Relaxed structures from a DFT study of these cases:
- trimethylaluminium adsorbed on a full inhibitor layer of (dimethylamino)trimethylsilane (bound by SiMe3(NMe2) + H* → SiC3H9* + C2H7N; 2.8 per nm²) on amorphous SiO2 with 4.1 OH per nm²
- the reaction O-H* + AlMe3 → O-AlMe2* + CH4 (AlMe3 = trimethylaluminium) at a full inhibitor layer of (dimethylamino)trimethylsilane (bound by SiMe3(NMe2) + H* → SiC3H9* + C2H7N; 2.8 per nm²) on amorphous SiO2 with 4.1 OH per nm²
- the reaction O-[C3H9Si]* + AlMe3 → O-AlMe2* + [C3H9Si]Me (AlMe3 = trimethylaluminium) at a full inhibitor layer of (dimethylamino)trimethylsilane (bound by SiMe3(NMe2) + H* → SiC3H9* + C2H7N; 2.8 per nm²) on amorphous SiO2 with 4.1 OH per nm²
- trimethylaluminium adsorbed on a full inhibitor layer of (dimethylamino)trimethylsilane (bound by SiMe3(NMe2) + H* → SiC3H9* + C2H7N; 2.8 per nm²), less one molecule per cell, on amorphous SiO2 with 4.1 OH per nm²
- the reaction O-H* + AlMe3 → O-AlMe2* + CH4 (AlMe3 = trimethylaluminium) at a full inhibitor layer of (dimethylamino)trimethylsilane (bound by SiMe3(NMe2) + H* → SiC3H9* + C2H7N; 2.8 per nm²), less one molecule per cell, on amorphous SiO2 with 4.1 OH per nm²
- the reaction O-[C3H9Si]* + AlMe3 → O-AlMe2* + [C3H9Si]Me (AlMe3 = trimethylaluminium) at a full inhibitor layer of (dimethylamino)trimethylsilane (bound by SiMe3(NMe2) + H* → SiC3H9* + C2H7N; 2.8 per nm²), less one molecule per cell, on amorphous SiO2 with 4.1 OH per nm²

They can include metastable forms and reference structures, such as a clean host or a free molecule. Learned potentials proposed many of the starting structures, and made any amorphous part.

A slab (AlC8H33O60Si31), relaxed in r2SCAN+rVV10 with the first 34 atoms held:
133
Lattice="12.0481 0 0 -0.1842 12.0409 0 0 0 27.5" pbc="T T F"
H 6.495 8.504 6
H 1.397 2.37 6.221
H 5.891 4.253 6.189
H 11.44 11.547 6.235
O 0.269 11.591 6.618
O 0.771 2.226 6.933
O 8.161 3.645 7.092
H 10.633 4.226 7.212
Si 6.606 3.958 7.436
Si 6.571 8.685 7.449
Si 0.771 0.764 7.654
O 7.192 10.182 7.743
H 2.94 4.14 7.884
Si 9.444 3.98 8.027
O 5.941 2.668 8.148
O 7.549 7.546 8.092
O 5.076 8.57 8.086
O 2.237 0.405 8.21
O 6.488 5.182 8.481
O 9.145 0.083 8.704
O 11.695 0.874 8.784
O 9.067 5.368 8.81
O 3.884 10.753 8.875
O 9.703 2.679 8.951
Si 7.654 6.183 8.968
Si 7.948 10.878 9
Si 3.326 0.06 9.347
Si 10.2 1.178 9.301
Si 4.285 9.267 9.312
O 8.806 9.659 9.647
O 2.968 8.441 9.835
O 6.863 11.426 10.101
O 5.329 9.28 10.562
O 2.308 11.819 10.685
Si 2.995 4.29 9.331
O 2.997 5.886 9.472
O 4.478 1.163 9.668
Si 5.364 2.524 9.677
O 4.367 3.745 9.986
O 1.785 3.578 10.147
O 7.295 6.458 10.511
Si 2.853 7.022 10.58
O 6.507 2.68 10.848
O 10.301 1.062 10.905
Si 9.255 9.497 11.192
O 1.415 6.794 11.296
O 10.757 9.975 11.435
O 11.724 3.208 11.573
O 4.148 7.032 11.575
Si 1.291 3.287 11.668
O 9.028 7.986 11.695
Si 7.115 11.448 11.727
O 9.042 3.147 11.798
Si 10.441 2.304 11.947
Si 7.667 7.14 11.906
Si 4.96 8.412 11.916
Si 7.588 2.455 12.048
Si 2.006 0.281 12.136
O 7.821 0.871 12.096
O 8.285 10.416 12.083
O 1.978 1.911 12.22
O 0.323 11.805 12.338
O 6.424 8.024 12.482
O 1.685 4.553 12.629
Si 1.164 6.094 12.744
Si 11.47 10.55 12.768
O 5.959 11.096 12.814
O 3.953 9.238 12.865
O 7.992 6.049 13.044
O 11.683 6.116 13.309
O 0.305 9.297 13.277
O 2.727 11.595 13.268
O 10.692 1.747 13.428
O 7.218 2.825 13.61
O 1.936 7.114 13.757
O 10.425 11.14 13.862
Si 3.327 10.253 13.963
Si 1.14 8.419 14.355
Si 10.299 0.583 14.49
Si 5.93 11.23 14.46
H 7.518 4.296 14.61
Si 8.173 6.403 14.614
O 6.169 0.75 14.834
O 8.725 0.803 14.769
Si 7.421 1.765 14.909
Si 11.263 6.447 14.862
O 2.261 9.447 14.891
O 9.691 6.796 14.952
H 7.166 8.42 14.956
O 4.489 10.709 14.961
O 7.157 7.482 15.205
O 7.033 10.334 15.238
O 7.755 4.963 15.299
O 0.043 7.774 15.365
O 11.624 5.145 15.739
O 11.137 0.753 15.825
H 1.913 1.994 16.174
O 7.433 2.6 16.237
H 9.754 10.228 16.54
H 11.173 5.013 16.581
H 1.493 11.086 16.55
H 9.181 8.568 16.681
H 0.73 3.132 16.806
Si 7.321 10.216 16.912
C 1.229 2.182 17.007
Al 7.549 4.149 17.03
C 9.058 9.577 17.076
Si 0.024 0.78 17.187
H 5.04 4.7 17.169
H 5.998 8.116 17.204
H 0.072 10.348 17.293
C 0.747 11.206 17.337
H 8.141 0.532 17.467
H 10.056 3.843 17.48
H 5.035 9.559 17.54
H 6.4 0.297 17.616
C 6.025 9.108 17.654
C 5.903 4.811 17.833
H 9.581 5.535 17.814
C 7.187 11.862 17.762
H 1.836 2.301 17.908
C 9.278 4.484 17.911
H 5.972 5.87 18.101
H 9.355 9.566 18.128
H 1.275 11.161 18.293
C 10.939 0.993 18.648
H 10.293 1.866 18.551
H 6.212 8.994 18.725
H 10.299 0.116 18.768
H 5.662 4.274 18.757
H 7.302 11.676 18.834
H 9.267 4.277 18.985
H 11.519 1.107 19.568
